Relaxed surfaces of Hf2BaSr3SO7 (Cmmm)

Miller indices refer to the conventional cell with roughly a = 8.3 Å, b = 8.3 Å, c = 13.4 Å. A slab's termination, or an adsorbate's site, needn't be the most stable one. Unless it was free, the lattice is the bulk crystal's, which may come from another functional.

A (001) slab (2 Ba, 4 Hf, 14 O, 2 S and 6 Sr atoms), relaxed in r2SCAN with the first 10 atoms held:
28
Lattice="5.9007 0 0 -0.0148 5.9006 0 0 0 26.6523" pbc="T T F"
O 0 0 12.268
O 2.95 0 12.501
Hf 1.457 1.461 12.479
O -0.007 2.95 12.501
Hf 4.428 4.44 12.479
O 2.943 2.95 12.718
O 1.336 1.34 14.608
Ba 4.406 1.491 14.608
Ba 1.48 4.409 14.608
O 4.55 4.561 14.608
S 4.447 1.45 7.845
S 1.439 4.451 7.845
Sr 1.491 1.495 8.019
Sr 4.394 4.405 8.019
O 1.687 1.692 10.461
O 4.198 4.209 10.461
Sr 4.311 1.586 10.741
Sr 1.575 4.315 10.741
O 2.943 2.95 16.464
O 2.95 0 16.734
Hf 1.454 1.457 16.743
O -0.007 2.95 16.734
Hf 4.432 4.443 16.743
O 0 0 17.013
Sr 4.252 1.644 18.478
Sr 1.633 4.257 18.478
O 1.77 1.774 18.715
O 4.116 4.126 18.715

A (110) slab (4 Ba, 8 Hf, 28 O, 4 S and 12 Sr atoms), relaxed in r2SCAN:
56
Lattice="5.9007 0 0 0 13.4168 0 0 0 27.6013" pbc="T T F"
O 3.315 2.205 8.36
O 5.473 11.205 8.376
Ba 4.397 0.004 9.246
S 4.406 6.712 9.204
O 1.422 13.413 9.207
Sr 1.452 6.703 9.321
Hf 1.716 2.086 9.427
Hf 1.177 11.317 9.432
Sr 4.592 3.895 9.546
O 1.692 9.35 9.541
O 1.25 4.07 9.573
Sr 4.196 9.526 9.558
O 5.732 1.941 10.693
O 3.058 11.522 10.71
O 2.759 1.966 11.084
O 0.146 11.339 11.109
O 4.274 4.142 12.113
O 4.212 9.265 12.14
Hf 4.485 2.102 12.325
Sr 1.577 3.852 12.266
S 1.412 6.71 12.315
Sr 4.374 6.708 12.254
Sr 1.522 9.567 12.263
Hf 4.334 11.314 12.338
Ba 1.454 13.411 12.342
O 4.459 13.413 12.497
O 0.13 2.279 13.661
O 2.771 11.27 13.683
O 3.071 2.147 13.918
O 5.711 11.138 13.941
O 1.383 0.004 15.104
Ba 4.387 0.006 15.26
Hf 1.508 2.103 15.263
Sr 4.319 3.85 15.339
Sr 1.468 6.709 15.347
S 4.429 6.707 15.286
Sr 4.265 9.565 15.336
Hf 1.357 11.315 15.276
O 1.629 4.152 15.462
O 1.567 9.275 15.489
O 5.695 2.078 16.493
O 3.082 11.451 16.517
O 2.784 1.895 16.892
O 0.11 11.475 16.908
Sr 1.645 3.891 18.044
O 4.592 9.347 18.029
O 4.149 4.067 18.06
Sr 1.25 9.521 18.055
Hf 4.664 2.099 18.169
Hf 4.126 11.331 18.174
Sr 4.389 6.714 18.281
O 4.419 0.004 18.395
S 1.436 6.705 18.397
Ba 1.444 13.413 18.355
O 0.368 2.211 19.225
O 2.527 11.212 19.241

A (100) slab (6 Ba, 12 Hf, 42 O, 6 S and 18 Sr atoms), relaxed in r2SCAN with the first 28 atoms held:
84
Lattice="8.3343 0 0 0 13.4168 0 0 0 26.4103" pbc="T T F"
O 2.275 0 12.078
O 6.059 0 12.078
O 0 1.89 12.078
Hf 2.104 2.129 12.078
Hf 6.231 2.129 12.078
O 4.167 2.34 12.078
O 1.759 4.144 12.078
O 6.575 4.144 12.078
Sr 2.026 6.708 12.078
Sr 6.308 6.708 12.078
O 1.759 9.273 12.078
O 6.575 9.273 12.078
O 4.167 11.076 12.078
Hf 2.104 11.287 12.078
Hf 6.231 11.287 12.078
O 0 11.526 12.078
Sr 0 3.839 14
Sr 0 9.577 14
Ba 0 0 14.144
S 4.167 6.708 14.087
Ba 4.167 0 14.189
O 2.084 2.107 14.166
O 6.251 2.107 14.166
S 0 6.708 14.246
O 2.084 11.31 14.166
O 6.251 11.31 14.166
Sr 4.167 3.839 14.333
Sr 4.167 9.577 14.333
O 4.167 2.085 7.948
O 4.167 11.332 7.948
O 2.054 0 7.96
O 6.281 0 7.96
Hf 2.073 2.123 8.018
Hf 6.261 2.123 8.018
O 0 2.152 7.967
Sr 2.099 6.708 8.017
Sr 6.235 6.708 8.017
O 0 11.264 7.967
Hf 2.073 11.294 8.018
Hf 6.261 11.294 8.018
O 2.143 4.178 8.173
O 6.192 4.178 8.173
O 2.143 9.238 8.173
O 6.192 9.238 8.173
Sr 4.167 3.85 9.798
Sr 4.167 9.567 9.798
Ba 0 0 9.918
Ba 4.167 0 9.869
S 0 6.708 9.877
O 2.097 2.053 9.985
O 6.237 2.053 9.985
Sr 0 3.846 10.011
S 4.167 6.708 9.977
Sr 0 9.571 10.011
O 2.097 11.363 9.985
O 6.237 11.363 9.985
O 0 2.332 16.204
O 0 11.085 16.204
O 1.893 0 16.309
O 6.441 0 16.309
O 4.167 1.858 16.297
Hf 2.067 2.128 16.291
Hf 6.267 2.128 16.291
O 2.402 4.143 16.285
O 5.933 4.143 16.285
O 2.402 9.274 16.285
O 5.933 9.274 16.285
Hf 2.067 11.289 16.291
Hf 6.267 11.289 16.291
O 4.167 11.559 16.297
Sr 2.137 6.708 16.368
Sr 6.198 6.708 16.368
Sr 4.167 3.901 18.091
Sr 4.167 9.516 18.091
Ba 0 0 18.241
Ba 4.167 0 18.198
Sr 0 3.824 18.235
Sr 0 9.593 18.235
O 1.984 2.134 18.338
O 6.35 2.134 18.338
O 1.984 11.283 18.338
O 6.35 11.283 18.338
S 0 6.708 18.361
S 4.167 6.708 18.501

A (010) slab (6 Ba, 12 Hf, 42 O, 6 S and 18 Sr atoms), relaxed in r2SCAN with the first 28 atoms held:
84
Lattice="8.3553 0 0 0 13.4168 0 0 0 26.5424" pbc="T T F"
Ba 2.066 0 12.067
Ba 6.289 0 12.067
O 0 1.89 12.067
O 4.178 2.34 12.067
Sr 1.923 3.839 12.067
Sr 6.433 3.839 12.067
S 2.168 6.708 12.067
S 6.187 6.708 12.067
Sr 1.923 9.577 12.067
Sr 6.433 9.577 12.067
O 4.178 11.076 12.067
O 0 11.526 12.067
O 0 4.144 13.826
O 0 9.273 13.826
O 4.178 0 13.959
Hf 4.178 2.129 14.131
Sr 0 6.708 14.093
Hf 4.178 11.287 14.131
Hf 0 2.129 14.171
O 2.089 2.107 14.151
O 6.266 2.107 14.151
Sr 4.178 6.708 14.208
Hf 0 11.287 14.171
O 2.089 11.31 14.151
O 6.266 11.31 14.151
O 0 0 14.342
O 4.178 4.144 14.475
O 4.178 9.273 14.475
S 2.028 6.708 7.823
S 6.327 6.708 7.823
O 4.178 1.9 7.912
O 0 2.348 7.914
O 0 11.068 7.914
O 4.178 11.517 7.912
Ba 2.205 0 8.033
Ba 6.151 0 8.033
Sr 2.104 3.878 8.108
Sr 6.251 3.878 8.108
Sr 2.104 9.539 8.108
Sr 6.251 9.539 8.108
O 0 0 9.749
O 4.178 4.151 9.653
O 4.178 9.266 9.653
Sr 4.178 6.708 9.805
Hf 0 2.102 9.921
Sr 0 6.708 9.931
Hf 0 11.315 9.921
O 2.09 2.085 9.997
Hf 4.178 2.144 9.972
O 6.266 2.085 9.997
O 2.09 11.332 9.997
Hf 4.178 11.273 9.972
O 6.266 11.332 9.997
O 4.178 0 10.11
O 0 4.145 10.196
O 0 9.272 10.196
O 0 2.229 16.231
O 0 11.188 16.231
Ba 2.053 0 16.335
Ba 6.302 0 16.335
O 4.178 1.901 16.256
Sr 2.21 3.842 16.328
Sr 6.145 3.842 16.328
S 2.04 6.708 16.303
S 6.315 6.708 16.303
Sr 2.21 9.574 16.328
Sr 6.145 9.574 16.328
O 4.178 11.516 16.256
O 4.178 4.152 17.995
O 4.178 9.264 17.995
O 0 0 18.149
O 2.091 2.111 18.241
Hf 4.178 2.068 18.218
O 6.264 2.111 18.241
Hf 0 2.177 18.201
O 0 4.197 18.193
Sr 4.178 6.708 18.18
O 0 9.22 18.193
Hf 0 11.24 18.201
O 2.091 11.305 18.241
Hf 4.178 11.349 18.218
O 6.264 11.305 18.241
Sr 0 6.708 18.261
O 4.178 0 18.43
